Relaxed surfaces of Pd6SnBi2 (I4mm)

Miller indices refer to the conventional cell with roughly a = 4.1 Å, c = 21.2 Å. A slab's termination, or an adsorbate's site, needn't be the most stable one. Unless it was free, the lattice is the bulk crystal's, which may come from another functional.

A (001) slab (2 Bi, 6 Pd and 1 Sn atoms), relaxed in RPBE with the first 2 atoms held:
9
Lattice="4.1182 0 0 0 4.1182 0 0 0 22.5219" pbc="T T F"
Sn 0 0 11.391
Pd 2.059 2.059 11.429
Bi 2.059 2.059 7.293
Pd 0 0 7.423
Pd 2.059 0 9.434
Pd 0 2.059 9.434
Pd 2.059 0 13.422
Pd 0 2.059 13.422
Bi 2.059 2.059 15.285

A (001) slab with O added as an adsorbate (4 Bi, 1 O, 12 Pd and 2 Sn atoms), relaxed in RPBE with the first 12 atoms held:
19
Lattice="4.1182 4.1182 0 -4.1182 4.1182 0 0 0 22.5219" pbc="T T F"
Bi -2.059 2.059 6.043
Bi 2.059 2.059 6.043
Pd 0 0 6.173
Pd 0 4.118 6.173
Pd 0 2.059 8.184
Pd -2.059 4.118 8.184
Pd 2.059 4.118 8.184
Pd 0 6.177 8.184
Sn 0 0 10.141
Sn 0 4.118 10.141
Pd -2.059 2.059 10.179
Pd 2.059 2.059 10.179
Pd -2.059 4.118 12.092
Pd 2.059 4.117 12.061
Pd 0 2.057 12.202
Pd 0 6.176 12.202
Bi 2.059 2.06 14.12
Bi 2.059 6.176 14.12
O -2.059 4.117 14.808

A (001) slab with O added as an adsorbate (4 Bi, 1 O, 12 Pd and 2 Sn atoms), relaxed in RPBE with the first 10 atoms held:
19
Lattice="4.1182 4.1182 0 -4.1182 4.1182 0 0 0 22.5219" pbc="T T F"
Bi -2.059 2.059 5.987
Bi 2.059 2.059 5.987
Pd 0 2.059 7.85
Pd -2.059 4.118 7.85
Pd 2.059 4.118 7.85
Pd 0 6.177 7.85
Pd -2.059 2.059 9.842
Pd 2.059 2.059 9.842
Sn 0 0 9.881
Sn 0 4.118 9.881
Pd 2.014 4.118 11.679
Pd 0.003 1.985 11.926
Pd -2.005 4.118 11.888
Pd 0.003 6.251 11.926
Pd 0.227 4.118 13.805
Pd 3.364 4.118 14.006
Bi -2.213 2.369 14.138
Bi -2.213 5.868 14.138
O -3.243 4.118 15.281

A (001) slab with OH added as an adsorbate (4 Bi, 1 H, 1 O, 12 Pd and 2 Sn atoms), relaxed in RPBE with the first 10 atoms held:
20
Lattice="4.1182 4.1182 0 -4.1182 4.1182 0 0 0 22.5219" pbc="T T F"
Bi -2.059 2.059 5.987
Bi 2.059 2.059 5.987
Pd 0 2.059 7.85
Pd -2.059 4.118 7.85
Pd 2.059 4.118 7.85
Pd 0 6.177 7.85
Pd -2.059 2.059 9.842
Pd 2.059 2.059 9.842
Sn 0 0 9.881
Sn 0 4.118 9.881
Pd 0.005 2.048 11.818
Pd -2.065 4.124 11.825
Pd 2.085 4.12 11.872
Pd 0.003 6.203 11.883
Pd -0.015 4.076 13.84
Bi 2.043 6.18 13.912
Pd 0.157 0.23 14.012
Bi -1.943 6.269 14.036
O -0.528 7.386 15.79
H 3.084 3.867 16.366

A (001) slab with OH added as an adsorbate (4 Bi, 1 H, 1 O, 12 Pd and 2 Sn atoms), relaxed in RPBE with the first 12 atoms held:
20
Lattice="4.1182 4.1182 0 -4.1182 4.1182 0 0 0 22.5219" pbc="T T F"
Bi -2.059 2.059 6.043
Bi 2.059 2.059 6.043
Pd 0 0 6.173
Pd 0 4.118 6.173
Pd 0 2.059 8.184
Pd -2.059 4.118 8.184
Pd 2.059 4.118 8.184
Pd 0 6.177 8.184
Sn 0 0 10.141
Sn 0 4.118 10.141
Pd -2.059 2.059 10.179
Pd 2.059 2.059 10.179
Pd -2.06 4.118 12.108
Pd 2.044 4.119 12.119
Pd -0.002 2.039 12.205
Pd -0.002 6.198 12.205
Bi 2.043 2.087 14.085
Bi 2.043 6.151 14.085
O 1.471 4.116 15.374
H 1.918 4.114 16.242
